Relaxed structures: Pm-3m SrZrO3(110) on Fm-3m RbBr(110)

3 cells of SrZrO3(110) on 2 of RbBr(110), with [1-11] along [001]; the film is strained by −4.4% and −4.4% in the plane and +3.3% along its normal. The learned potential PET-MAD placed the film on the substrate, for up to three pairs of terminations. DFT then relaxed up to 6 Å on each side of the interface, with the rest of the substrate held and the rest of the film rigid, and the same atoms of each slab alone.

The interface (16 Br, 63 O, 16 Rb, 21 Sr and 21 Zr atoms), relaxed in r2SCAN+rVV10:
137
Lattice="0 6.8565 0 -9.6966 0 0 0 0 51.84" pbc="T T F"
Rb -7.28 3.425 6.521
Rb -2.432 3.425 6.521
Br -7.259 6.854 6.506
Br -2.41 6.854 6.506
Rb -9.69 0.003 8.835
Rb -4.841 0.003 8.835
Br -4.853 3.432 8.828
Br -0.005 3.432 8.828
Br -7.272 0 11.298
Br -2.424 0 11.298
Rb -7.272 3.428 11.298
Rb -2.424 3.428 11.298
Rb -4.848 0 13.722
Rb 0 0 13.722
Br -4.848 3.428 13.722
Br 0 3.428 13.722
Br -7.272 0 16.146
Br -2.424 0 16.146
Rb -7.272 3.428 16.146
Rb -2.424 3.428 16.146
Rb -4.848 0 18.57
Rb 0 0 18.57
Br -4.848 3.428 18.57
Br 0 3.428 18.57
Br -7.306 0.109 20.725
Rb -7.2 3.446 20.843
Br -2.522 6.843 21.146
Rb -2.408 3.447 21.384
Rb -9.558 0.857 23.163
Rb -5.591 5.946 23.308
Br -8.892 4.472 23.469
Br -5.056 2.462 23.678
O -0.907 2.558 25.237
O -7.269 0.482 25.315
O -3.995 5.181 25.459
O -0.446 6.598 25.768
O -6.815 4.541 25.948
Sr -8.254 2.555 26.121
Zr -8.244 5.946 26.245
Zr -4.982 3.732 26.337
Sr -1.777 4.62 26.271
Zr -1.68 1.262 26.44
Sr -5.046 0.261 26.581
O -3.465 2.324 26.687
O -6.187 2.337 27.602
O -9.199 4.49 27.625
O -2.606 6.671 27.684
O -0.667 1.884 27.998
O -4.717 4.622 28.11
O -7.694 6.711 28.053
O -2.003 4.375 29.124
O -4.952 0.301 29.209
Zr -6.735 1.253 29.263
Zr -0.203 3.481 29.266
Zr -3.463 5.781 29.293
Sr -3.522 2.399 29.467
Sr -6.758 4.633 29.484
Sr -0.166 0.078 29.568
O -8.246 2.452 29.688
O -7.505 0.069 30.834
O -2.657 0.069 30.834
O -5.889 2.354 30.834
O -1.041 2.354 30.834
O -9.122 4.64 30.834
O -4.273 4.64 30.834
Sr -5.081 0.069 32.346
O -0.233 0.069 32.346
Zr -1.849 1.212 32.346
Sr -8.313 2.354 32.346
O -3.465 2.354 32.346
Zr -5.081 3.497 32.346
O -6.697 4.64 32.346
Sr -1.849 4.64 32.346
Zr -8.313 5.783 32.346
O -7.505 0.069 33.859
O -2.657 0.069 33.859
O -5.889 2.354 33.859
O -1.041 2.354 33.859
O -9.122 4.64 33.859
O -4.273 4.64 33.859
O -5.081 0.069 35.371
Sr -0.233 0.069 35.371
Zr -6.697 1.212 35.371
O -8.313 2.354 35.371
Sr -3.465 2.354 35.371
Zr -0.233 3.497 35.371
Sr -6.697 4.64 35.371
O -1.849 4.64 35.371
Zr -3.465 5.783 35.371
O -7.505 0.069 36.883
O -2.657 0.069 36.883
O -5.889 2.354 36.883
O -1.041 2.354 36.883
O -9.122 4.64 36.883
O -4.273 4.64 36.883
Sr -5.081 0.069 38.395
O -0.233 0.069 38.395
Zr -1.849 1.212 38.395
Sr -8.313 2.354 38.395
O -3.465 2.354 38.395
Zr -5.081 3.497 38.395
O -6.697 4.64 38.395
Sr -1.849 4.64 38.395
Zr -8.313 5.783 38.395
O -7.505 0.069 39.908
O -2.657 0.069 39.908
O -5.889 2.354 39.908
O -1.041 2.354 39.908
O -9.122 4.64 39.908
O -4.273 4.64 39.908
Sr -0.182 0.147 41.281
Sr -3.414 2.433 41.281
Sr -6.646 4.718 41.281
Zr -6.673 1.247 41.465
O -8.386 2.253 41.471
Zr -0.209 3.533 41.465
O -1.921 4.538 41.471
Zr -3.441 5.818 41.465
O -5.153 6.824 41.471
O -1.209 2.114 42.697
O -4.441 4.399 42.697
O -7.674 6.685 42.697
O -5.966 2.246 43.075
O -9.198 4.531 43.075
O -2.734 6.817 43.075
Sr -5.024 0.154 44.331
Sr -8.256 2.44 44.331
Sr -1.792 4.725 44.331
Zr -1.731 1.377 44.479
Zr -4.963 3.663 44.479
Zr -8.195 5.948 44.479
O -3.636 2.11 44.824
O -6.869 4.395 44.824
O -0.404 6.681 44.824
O -7.204 0.499 45.336
O -0.74 2.784 45.336
O -3.972 5.07 45.336

The strained slab of Pm-3m SrZrO3(110) alone (63 O, 21 Sr and 21 Zr atoms), relaxed in r2SCAN+rVV10:
105
Lattice="0 6.8565 0 -9.6966 0 0 0 0 33.6" pbc="T T F"
O -0.754 2.756 6.817
O -7.139 0.503 6.902
O -3.991 5.131 6.893
O -6.925 4.382 7.244
O -0.371 6.637 7.258
Zr -1.656 1.339 7.744
O -3.55 2.258 7.695
Zr -8.174 5.95 7.688
Sr -8.263 2.446 7.798
Zr -5.022 3.755 7.756
Sr -1.784 4.707 7.774
Sr -4.979 0.225 7.97
O -6.044 2.367 9.153
O -9.152 4.573 9.163
O -2.602 6.809 9.179
O -0.801 1.957 9.43
O -4.745 4.713 9.479
O -7.642 6.716 9.501
O -2.059 4.333 10.469
Zr -6.697 1.239 10.734
Zr -0.225 3.512 10.718
Zr -3.451 5.784 10.733
O -4.956 0.255 10.761
Sr -0.148 0.128 10.942
Sr -3.486 2.335 10.933
Sr -6.75 4.63 10.939
O -8.29 2.401 11.001
O -7.506 0.071 12.29
O -2.658 0.071 12.29
O -5.89 2.357 12.29
O -1.041 2.357 12.29
O -9.122 4.643 12.29
O -4.274 4.643 12.29
Sr -5.082 0.071 13.802
O -0.233 0.071 13.802
Zr -1.849 1.214 13.802
Sr -8.314 2.357 13.802
O -3.466 2.357 13.802
Zr -5.082 3.5 13.802
O -6.698 4.643 13.802
Sr -1.849 4.643 13.802
Zr -8.314 5.785 13.802
O -7.506 0.071 15.314
O -2.658 0.071 15.314
O -5.89 2.357 15.314
O -1.041 2.357 15.314
O -9.122 4.643 15.314
O -4.274 4.643 15.314
O -5.082 0.071 16.826
Sr -0.233 0.071 16.826
Zr -6.698 1.214 16.826
O -8.314 2.357 16.826
Sr -3.466 2.357 16.826
Zr -0.233 3.5 16.826
Sr -6.698 4.643 16.826
O -1.849 4.643 16.826
Zr -3.466 5.785 16.826
O -7.506 0.071 18.339
O -2.658 0.071 18.339
O -5.89 2.357 18.339
O -1.041 2.357 18.339
O -9.122 4.643 18.339
O -4.274 4.643 18.339
Sr -5.082 0.071 19.851
O -0.233 0.071 19.851
Zr -1.849 1.214 19.851
Sr -8.314 2.357 19.851
O -3.466 2.357 19.851
Zr -5.082 3.5 19.851
O -6.698 4.643 19.851
Sr -1.849 4.643 19.851
Zr -8.314 5.785 19.851
O -7.506 0.071 21.363
O -2.658 0.071 21.363
O -5.89 2.357 21.363
O -1.041 2.357 21.363
O -9.122 4.643 21.363
O -4.274 4.643 21.363
Sr -0.182 0.15 22.736
Sr -3.414 2.435 22.736
Sr -6.647 4.721 22.736
Zr -6.673 1.25 22.92
O -8.386 2.256 22.927
Zr -0.209 3.535 22.92
O -1.922 4.541 22.927
Zr -3.441 5.821 22.92
O -5.154 6.827 22.927
O -1.21 2.116 24.152
O -4.442 4.402 24.152
O -7.674 6.687 24.152
O -5.966 2.248 24.531
O -9.198 4.534 24.531
O -2.734 6.819 24.531
Sr -5.025 0.157 25.786
Sr -8.257 2.442 25.786
Sr -1.792 4.728 25.786
Zr -1.731 1.38 25.934
Zr -4.963 3.665 25.934
Zr -8.195 5.951 25.934
O -3.637 2.112 26.28
O -6.869 4.398 26.28
O -0.405 6.684 26.28
O -7.205 0.501 26.791
O -0.74 2.787 26.791
O -3.973 5.073 26.791
